Relaxed structures from a DFT study of gaseous Si(OMe)3(StBu); name: (tert-butanethiolato)trimethoxysilane

They can include metastable forms and fragments. An ion may have rearranged or come apart. Learned potentials proposed many of the starting structures.

The neutral form of Si(OMe)3(StBu) (7 C, 18 H, 3 O, 1 S and 1 Si atoms, singlet), relaxed in ωB97X-D3(BJ):
30
pbc="F F F"
Si -1.181 -0.117 0.132
C -1.583 -2.626 -0.698
O -1.236 -1.733 0.349
H -2.634 -2.491 -1
H -0.939 -2.471 -1.58
H -1.445 -3.655 -0.333
C -1.375 0.106 2.786
O -0.774 0.536 1.571
H -1.146 -0.953 2.985
H -2.471 0.229 2.754
H -0.974 0.723 3.604
C -3.021 1.689 -0.623
O -2.665 0.336 -0.38
H -2.466 2.097 -1.483
H -2.816 2.32 0.258
H -4.098 1.727 -0.844
C 2.144 1.511 0.291
C 1.849 0.335 -0.643
C 2.792 0.368 -1.852
C 1.991 -0.997 0.096
S 0.158 0.527 -1.361
H 2.054 2.467 -0.245
H 3.172 1.427 0.682
H 1.445 1.521 1.139
H 2.671 1.302 -2.422
H 3.837 0.306 -1.508
H 2.597 -0.478 -2.529
H 1.359 -1.032 0.994
H 1.716 -1.842 -0.552
H 3.039 -1.129 0.414

The cation of Si(OMe)3(StBu) (7 C, 18 H, 3 O, 1 S and 1 Si atoms, charge +1, doublet), relaxed in ωB97X-D3(BJ):
30
pbc="F F F"
Si -0.551 0.893 0.771
C 1.874 2.161 1.078
O 0.863 1.208 1.439
H 1.869 2.979 1.812
H 2.849 1.656 1.104
H 1.691 2.564 0.071
C -1.921 2.025 -1.314
O -0.751 1.439 -0.716
H -2.298 1.348 -2.095
H -2.703 2.196 -0.562
H -1.627 2.98 -1.771
C -1.954 1.064 3.117
O -1.843 1.098 1.685
H -2.097 0.027 3.454
H -1.054 1.488 3.587
H -2.832 1.66 3.396
C 1.077 -3.231 -0.53
C 0.586 -1.802 -0.789
C 1.748 -0.825 -0.98
C -0.399 -1.756 -1.975
S -0.432 -1.353 0.657
H 1.754 -3.275 0.336
H 0.239 -3.925 -0.362
H 1.634 -3.575 -1.415
H 2.388 -0.776 -0.088
H 2.361 -1.19 -1.818
H 1.395 0.184 -1.236
H -1.257 -2.429 -1.827
H -0.758 -0.735 -2.164
H 0.15 -2.1 -2.866

The anion of Si(OMe)3(StBu) (7 C, 18 H, 3 O, 1 S and 1 Si atoms, charge -1, doublet), relaxed in ωB97X-D3(BJ):
30
pbc="F F F"
Si 0.885 1.373 -0.424
C -1.514 1.264 -1.592
O -0.33 0.585 -1.256
H -1.962 1.766 -0.714
H -2.243 0.533 -1.986
H -1.334 2.033 -2.366
C 0.088 1.222 2.144
O 0.15 1.98 0.962
H 1.057 0.741 2.364
H -0.184 1.889 2.983
H -0.678 0.425 2.08
C 2.047 3.702 -0.964
O 1.059 2.77 -1.323
H 2.108 4.48 -1.747
H 1.807 4.195 -0.003
H 3.037 3.22 -0.864
C -1.903 -2.021 0.418
C -0.584 -2.713 0.248
C 0.393 -2.694 1.383
C -0.032 -2.853 -1.137
S 2.524 0.257 -0.098
H -2.641 -2.363 -0.329
H -1.791 -0.927 0.278
H -2.326 -2.186 1.424
H 1.077 -3.561 1.341
H -0.112 -2.696 2.364
H 1.036 -1.791 1.325
H -0.822 -3.09 -1.872
H 0.742 -3.638 -1.187
H 0.447 -1.904 -1.453

The neutral form of Si(OMe)2(StBu) (6 C, 15 H, 2 O, 1 S and 1 Si atoms, doublet), relaxed in ωB97X-D3(BJ):
25
pbc="F F F"
Si -0.752 0.308 1.425
C -0.323 2.94 0.979
O 0.045 1.724 1.626
H -1.323 3.267 1.304
H -0.326 2.812 -0.117
H 0.416 3.708 1.251
C -3.405 -0.313 1.519
O -2.339 0.598 1.749
H -3.162 -1.324 1.889
H -3.636 -0.38 0.443
H -4.292 0.055 2.055
C 1.013 -1.53 -2.287
C 1.021 -0.858 -0.909
C 1.542 -1.834 0.147
C 1.876 0.412 -0.946
S -0.744 -0.426 -0.586
H 0.397 -2.442 -2.279
H 2.042 -1.808 -2.57
H 0.616 -0.851 -3.057
H 0.906 -2.73 0.204
H 1.568 -1.369 1.145
H 2.568 -2.148 -0.109
H 1.883 0.918 0.03
H 1.493 1.119 -1.698
H 2.915 0.154 -1.21

The cation of Si(OMe)2(StBu) (6 C, 15 H, 2 O, 1 S and 1 Si atoms, charge +1, singlet), relaxed in ωB97X-D3(BJ):
25
pbc="F F F"
Si -1.142 0.372 0.657
C -1.619 2.919 -0.299
O -0.893 1.665 -0.199
H -1.928 3.039 -1.344
H -0.929 3.723 -0.013
H -2.495 2.909 0.364
C -2.97 -0.565 2.518
O -2.407 0.396 1.593
H -2.373 -1.488 2.533
H -3.995 -0.781 2.19
H -2.981 -0.104 3.513
C 2.256 -2.172 -0.566
C 1.432 -0.882 -0.616
C 2.24 0.313 -0.12
C 0.836 -0.658 -2.003
S 0.047 -1.256 0.609
H 2.655 -2.36 0.442
H 3.107 -2.066 -1.255
H 1.666 -3.044 -0.885
H 2.616 0.149 0.901
H 1.655 1.244 -0.145
H 3.108 0.447 -0.784
H 0.236 0.263 -2.048
H 0.217 -1.51 -2.318
H 1.662 -0.553 -2.724

The anion of Si(OMe)2(StBu) (6 C, 15 H, 2 O, 1 S and 1 Si atoms, charge -1, singlet), relaxed in ωB97X-D3(BJ):
25
pbc="F F F"
Si 0.129 0.446 1.691
C -0.123 3.1 1.018
O 0.681 2.045 1.481
H -0.914 3.358 1.746
H -0.614 2.841 0.062
H 0.511 3.993 0.858
C -2.279 -0.21 2.722
O -1.41 0.832 2.384
H -1.744 -1.064 3.191
H -2.812 -0.605 1.835
H -3.032 0.156 3.446
C 0.103 -1.1 -2.708
C 0.558 -0.876 -1.26
C 0.81 -2.23 -0.587
C 1.846 -0.042 -1.254
S -0.788 0.025 -0.401
H -0.833 -1.681 -2.734
H 0.874 -1.652 -3.277
H -0.082 -0.137 -3.21
H -0.105 -2.844 -0.608
H 1.098 -2.084 0.465
H 1.617 -2.782 -1.107
H 2.193 0.131 -0.224
H 1.669 0.942 -1.716
H 2.648 -0.56 -1.814
